Relaxed structures: Fm-3m CaS(100) on Fdd2 PdF4(010)

5 cells of CaS(100) on 3 of PdF4(010), with [001] along [001]; the film is strained by −1.7% and −4.0% in the plane and +1.1% along its normal. The learned potential PET-MAD placed the film on the substrate, for up to three pairs of terminations. DFT then relaxed up to 6 Å on each side of the interface, with the rest of the substrate held and the rest of the film rigid, and the same atoms of each slab alone.

The interface (35 Ca, 120 F, 30 Pd and 35 S atoms), relaxed in r2SCAN+rVV10:
220
Lattice="-2.9225 4.7607 0 -10.1714 -9.5214 0 0 0 57.6" pbc="T T F"
F -10.659 -6.951 6.872
F -8.243 -2.191 6.872
F -2.904 -2.191 6.872
F -7.887 -6.978 7.502
F -5.47 -2.217 7.502
F -3.054 2.543 7.502
Pd -9.232 -2.493 8.401
Pd -3.893 -2.493 8.401
Pd -1.476 2.267 8.401
F -11.455 -5.519 8.978
F -6.116 -5.519 8.978
F -3.7 -0.758 8.978
F -9.95 -7.834 9.301
F -7.534 -3.074 9.301
F -5.117 1.687 9.301
F -8.73 -5.475 9.929
F -6.314 -0.714 9.929
F -0.975 -0.714 9.929
F -10.243 -3.065 10.014
F -4.904 -3.065 10.014
F -2.488 1.696 10.014
Pd -8.99 -7.084 10.805
Pd -6.574 -2.323 10.805
Pd -4.157 2.438 10.805
F -10.572 -6.508 11.564
F -8.156 -1.747 11.564
F -2.817 -1.747 11.564
F -12.064 -4.131 11.671
F -6.725 -4.131 11.671
F -4.309 0.63 11.671
F -7.937 -6.503 12.332
F -5.521 -1.742 12.332
F -3.104 3.018 12.332
F -9.351 -4.159 12.356
F -6.934 0.602 12.356
F -1.596 0.602 12.356
Pd -7.798 -4.69 13.188
Pd -5.382 0.071 13.188
Pd -0.043 0.071 13.188
F -9.973 -7.814 14.022
F -11.459 -5.397 14.034
F -6.12 -5.397 14.034
F -7.557 -3.054 14.022
F -3.704 -0.637 14.034
F -5.141 1.707 14.022
F -8.789 -5.398 14.701
F -10.227 -3.054 14.714
F -4.888 -3.054 14.714
F -6.373 -0.637 14.701
F -1.034 -0.637 14.701
F -2.471 1.707 14.714
Pd -10.468 -4.69 15.547
Pd -5.129 -4.69 15.547
Pd -2.713 0.071 15.547
F -10.597 -6.507 16.394
F -12.036 -4.165 16.381
F -6.697 -4.165 16.381
F -8.181 -1.746 16.394
F -2.842 -1.746 16.394
F -4.281 0.596 16.381
F -7.906 -6.545 17.074
F -9.389 -4.127 17.061
F -5.489 -1.784 17.074
F -6.972 0.634 17.061
F -1.633 0.634 17.061
F -3.073 2.976 17.074
Pd -9.26 -2.31 17.907
Pd -3.921 -2.31 17.907
Pd -1.505 2.451 17.907
F -11.435 -5.434 18.74
F -6.096 -5.434 18.74
F -3.68 -0.673 18.74
F -9.997 -7.778 18.753
F -7.581 -3.017 18.753
F -5.165 1.743 18.753
F -8.765 -5.434 19.433
F -10.25 -3.017 19.42
F -4.912 -3.017 19.42
F -6.349 -0.673 19.433
F -1.01 -0.673 19.433
F -2.495 1.743 19.42
Pd -9.007 -7.07 20.266
Pd -6.59 -2.31 20.266
Pd -4.174 2.451 20.266
F -10.575 -6.545 21.1
F -12.058 -4.127 21.113
F -6.719 -4.127 21.113
F -8.159 -1.784 21.1
F -2.82 -1.784 21.1
F -4.303 0.634 21.113
F -7.927 -6.507 21.779
F -9.367 -4.165 21.792
F -5.511 -1.746 21.779
F -6.951 0.596 21.792
F -1.612 0.596 21.792
F -3.095 3.014 21.779
Pd -7.798 -4.69 22.626
Pd -5.382 0.071 22.626
Pd -0.043 0.071 22.626
F -9.973 -7.814 23.459
F -11.459 -5.397 23.472
F -6.12 -5.397 23.472
F -7.557 -3.054 23.459
F -3.704 -0.637 23.472
F -5.141 1.707 23.459
F -8.789 -5.398 24.139
F -6.373 -0.637 24.139
F -1.034 -0.637 24.139
F -10.227 -3.054 24.152
F -4.888 -3.054 24.152
F -2.471 1.707 24.152
Pd -10.468 -4.69 24.985
Pd -5.129 -4.69 24.985
Pd -2.713 0.071 24.985
F -10.568 -6.468 25.821
F -6.706 -4.205 25.816
F -2.923 -1.685 25.829
F -12.002 -4.152 25.88
F -4.242 0.559 25.92
F -8.188 -1.671 25.997
F -9.475 -4.072 26.546
F -1.603 0.551 26.47
F -6.962 0.687 26.482
F -3.108 2.973 26.574
F -5.664 -1.909 26.787
Pd -1.521 2.377 27.305
F -7.779 -6.169 27.492
Pd -3.98 -2.255 27.459
Pd -9.071 -2.393 27.638
F -9.941 -7.599 28.147
F -7.496 -3.501 28.136
F -5.056 2.453 28.289
F -11.397 -5.44 28.43
F -4.184 -0.723 28.765
F -2.431 1.435 28.815
F -8.413 -1.06 28.972
F -9.975 -3.358 29.054
F -4.785 -3.214 29.118
Ca -9.278 -5.558 29.553
Pd -12.274 -4.075 29.577
Pd -4.169 1.504 29.733
Pd -6.591 -3.498 29.888
F -10.077 -7.481 30.815
F -7.658 -6.094 30.844
F -8.278 -3.561 30.925
Ca -4.428 -1.604 30.862
F -11.358 -4.951 31.076
F -5.599 1.795 31.104
Ca -8.468 -1.321 31.22
F -3.373 0.446 31.223
F -5.561 -3.737 31.564
F -6.338 -1.057 31.733
F -1.176 -0.669 32.338
Ca -9.798 -8.749 32.721
Ca -3.827 2.014 32.762
S -11.607 -6.754 33.687
S -7.634 -7.001 33.813
S -3.348 -1.524 33.773
S -8.382 -5.182 34.344
S -4.536 -2.967 34.601
Ca -11.705 -6.765 36.284
S -9.29 -5.291 36.324
Ca -2.214 -0.901 36.406
Ca -6.98 -3.858 36.497
Ca -10.738 -2.891 36.484
Ca -6.125 -0.004 36.521
S -3.865 1.367 36.529
S -10.098 -9.062 36.597
S -4.667 -2.378 36.636
S -8.381 -1.45 36.607
Ca -10.111 -9.103 39.388
S -11.573 -6.723 39.388
Ca -9.246 -5.294 39.388
S -6.92 -3.866 39.388
S -10.707 -2.914 39.388
Ca -4.593 -2.438 39.388
Ca -8.381 -1.486 39.388
S -2.267 -1.01 39.388
S -6.054 -0.058 39.388
Ca -3.728 1.371 39.388
S -10.111 -9.103 42.262
Ca -11.573 -6.723 42.262
S -9.246 -5.294 42.262
Ca -6.92 -3.866 42.262
Ca -10.707 -2.914 42.262
S -4.593 -2.438 42.262
S -8.381 -1.486 42.262
Ca -2.267 -1.01 42.262
Ca -6.054 -0.058 42.262
S -3.728 1.371 42.262
Ca -10.111 -9.103 45.136
S -11.573 -6.723 45.136
Ca -9.246 -5.294 45.136
S -6.92 -3.866 45.136
S -10.707 -2.914 45.136
Ca -4.593 -2.438 45.136
Ca -8.381 -1.486 45.136
S -2.267 -1.01 45.136
S -6.054 -0.058 45.136
Ca -3.728 1.371 45.136
S -10.108 -9.101 47.984
Ca -11.569 -6.722 48.017
S -9.243 -5.293 47.984
Ca -6.916 -3.865 48.017
Ca -10.704 -2.913 48.017
S -4.59 -2.436 47.984
S -8.377 -1.484 47.984
Ca -2.263 -1.009 48.017
Ca -6.051 -0.057 48.017
S -3.724 1.372 47.984
Ca -10.108 -9.104 50.809
Ca -9.243 -5.295 50.809
Ca -4.59 -2.439 50.809
Ca -8.377 -1.486 50.809
Ca -3.724 1.37 50.809
S -11.569 -6.723 50.893
S -6.916 -3.866 50.893
S -10.704 -2.914 50.893
S -2.263 -1.01 50.893
S -6.051 -0.058 50.893

The strained slab of Fm-3m CaS(100) alone (35 Ca and 35 S atoms), relaxed in r2SCAN+rVV10:
70
Lattice="-2.9225 4.7607 0 -10.1714 -9.5214 0 0 0 30.72" pbc="T T F"
S -11.483 -7.075 6.727
S -6.83 -4.219 6.728
S -10.618 -3.267 6.728
S -2.177 -1.363 6.727
S -5.965 -0.41 6.728
Ca -9.157 -5.647 6.824
Ca -12.945 -4.695 6.823
Ca -4.504 -2.791 6.824
Ca -8.292 -1.839 6.823
Ca -3.638 1.018 6.824
Ca -11.484 -7.075 9.608
S -9.157 -5.647 9.631
S -12.945 -4.695 9.63
Ca -6.831 -4.219 9.609
Ca -10.619 -3.267 9.608
S -4.504 -2.79 9.63
S -8.292 -1.838 9.63
Ca -2.178 -1.362 9.608
Ca -5.966 -0.41 9.608
S -3.639 1.018 9.63
S -11.484 -7.075 12.484
Ca -9.158 -5.646 12.484
Ca -12.945 -4.694 12.484
S -6.831 -4.218 12.484
S -10.619 -3.266 12.484
Ca -4.505 -2.79 12.484
Ca -8.292 -1.838 12.484
S -2.178 -1.362 12.484
S -5.966 -0.41 12.484
Ca -3.639 1.019 12.484
Ca -11.484 -7.075 15.358
S -9.158 -5.646 15.358
S -12.945 -4.694 15.358
Ca -6.831 -4.218 15.358
Ca -10.619 -3.266 15.358
S -4.505 -2.79 15.358
S -8.292 -1.838 15.358
Ca -2.178 -1.362 15.358
Ca -5.966 -0.41 15.358
S -3.639 1.019 15.358
S -11.484 -7.075 18.232
Ca -9.158 -5.646 18.232
Ca -12.945 -4.694 18.232
S -6.831 -4.218 18.232
S -10.619 -3.266 18.232
Ca -4.505 -2.79 18.232
Ca -8.292 -1.838 18.232
S -2.178 -1.362 18.232
S -5.966 -0.41 18.232
Ca -3.639 1.019 18.232
Ca -11.481 -7.073 21.113
S -9.154 -5.645 21.08
S -12.942 -4.693 21.08
Ca -6.828 -4.217 21.113
Ca -10.615 -3.265 21.113
S -4.501 -2.788 21.08
S -8.289 -1.836 21.08
Ca -2.175 -1.361 21.113
Ca -5.962 -0.408 21.113
S -3.636 1.02 21.08
Ca -9.154 -5.647 23.905
Ca -12.942 -4.695 23.905
Ca -4.501 -2.791 23.905
Ca -8.289 -1.838 23.905
Ca -3.636 1.018 23.905
S -11.48 -7.074 23.99
S -6.827 -4.218 23.99
S -10.615 -3.266 23.99
S -2.174 -1.362 23.99
S -5.962 -0.41 23.99
